Relaxed point defects in PbZrO3 (Pm-3m)

Each is one defect in a periodic cell, named by the atoms that it adds and removes. Nearby atoms may have rearranged, and its site needn't be the most stable one. Unless it was free, the lattice is the bulk crystal's, which may come from another functional.

Sc in place of one Zr atom (O36Pb12ScZr11, charge +1), loosely relaxed in r2SCAN:
60
Lattice="4.1596 8.3193 4.1596 4.1596 4.1596 -8.3193 -4.1596 8.3193 -4.1596" pbc="T T T"
O 0.061 10.539 -10.456
O 0.816 13.24 -10.26
O 2.013 10.639 -8.372
O 2.401 6.355 -8.311
Pb -0.058 12.175 -8.257
O 2.392 14.79 -8.309
Pb 4.31 12.241 -8.163
Pb 4.117 20.637 -8.162
Pb 4.263 16.261 -8.118
O 2.208 4.176 -6.345
Zr 1.956 6.166 -6.271
Zr 2.112 10.289 -6.308
O 4.168 10.565 -6.321
Zr 2.073 14.5 -6.294
Zr -2.029 10.314 -6.168
O 2.144 12.491 -6.164
O 6.036 12.495 -6.17
O 4.26 6.237 -6.053
O 2.363 8.274 -6.091
O 0.028 10.489 -6.144
O 4.195 14.807 -6.08
O 2.117 16.661 -5.942
Pb 4.19 12.152 -4.371
O 2.188 2.383 -4.156
O 2.006 6.228 -4.177
O -2.418 10.328 -4.186
O 6.092 10.397 -4.17
O 2.219 10.627 -4.186
Pb 0.46 12.316 -4.151
Pb 3.872 16.333 -4.182
O -2.074 6.679 -4.097
Pb 3.966 8.031 -4.103
O 1.963 14.546 -4.144
Pb 0.247 3.814 -4.04
Pb 0.213 8.221 -3.936
O 2.209 8.34 -2.43
O 0.044 10.167 -2.416
O 2.103 16.645 -2.433
O 4.125 14.623 -2.278
O 4.15 6.27 -2.234
Zr -2.044 6.063 -2.087
Zr 2.084 6.188 -2.053
O -0.052 6.706 -2.082
Zr 6.249 10.361 -2.108
Sc -1.876 10.563 -2.084
O 0.002 14.801 -2.117
O 1.797 4.17 -1.993
Zr 2.134 10.361 -2.029
O 1.829 12.484 -2.035
Zr 2.075 14.51 -1.964
O 4.181 10.556 -1.886
O 2.016 6.539 -0.033
O 1.743 10.368 -0.011
Pb 0.26 3.86 0.111
Pb 4.38 8.094 0.135
O 4.166 10.327 1.694
O 2.06 4.205 1.781
O 2.233 12.47 1.894
Zr 2.149 6.184 2.079
Zr 2.151 10.319 2.145

Sc in place of one Zr atom (O36Pb12ScZr11, charge -1), loosely relaxed in r2SCAN:
60
Lattice="4.1596 8.3193 4.1596 4.1596 4.1596 -8.3193 -4.1596 8.3193 -4.1596" pbc="T T T"
Pb 0.174 12.508 -12.245
O 1.766 10.577 -8.346
O 1.704 14.43 -8.33
Pb 0.209 12.505 -8.211
Pb 4.293 12.474 -8.169
Pb 0.233 8.333 -8.135
Pb 4.336 16.543 -8.133
Pb 4.374 8.235 -8.017
O 4.111 6.087 -6.564
O 2.227 8.321 -6.574
O 4.125 14.395 -6.591
O 2.211 16.635 -6.587
O 4.131 10.603 -6.546
O 4.128 18.936 -6.519
Zr -2.11 10.407 -6.282
O 1.686 12.481 -6.262
Zr 2.098 6.241 -6.185
Zr 2.118 10.402 -6.199
Zr 2.106 14.544 -6.188
Zr 6.28 14.561 -6.198
O 0.002 6.637 -6.111
O 5.883 8.341 -6.095
O 0.007 10.011 -6.134
O 5.885 16.631 -6.089
O -2.18 8.321 -5.756
Pb -0.175 8.343 -4.361
O 2.158 10.271 -4.16
O 5.937 10.601 -4.187
O -1.962 10.771 -4.164
Pb -0.257 12.44 -4.25
O 5.904 14.377 -4.189
O 2.206 18.523 -4.158
O 2.217 6.398 -4.149
Pb 4.475 8.186 -4.059
O 2.213 14.738 -4.149
Pb 4.328 12.458 -4.009
O -2.083 8.303 -2.487
O 2.554 4.154 -2.198
O 2.569 12.486 -2.189
Zr -2.04 6.23 -2.055
Zr 2.047 6.218 -2.105
Sc -2.022 10.388 -2.051
Zr 2.036 10.389 -2.128
O 5.826 12.483 -2.088
Zr 2.043 14.564 -2.105
O 0.002 2.239 -2.003
O 0.008 6.101 -1.992
Zr 6.272 10.385 -2.048
O 0.004 14.381 -2.002
O 4.165 6.615 -1.939
O 4.163 10.077 -1.906
O 0.027 10.614 -1.943
O 1.977 8.319 -1.594
Pb 4.031 8.33 -0.247
Pb 3.924 12.448 -0.156
O 2.19 5.852 0.007
O 2.165 10.807 0.009
O 2.183 14.163 0.002
O 2.058 8.33 1.648
Zr 2.123 6.245 2.115
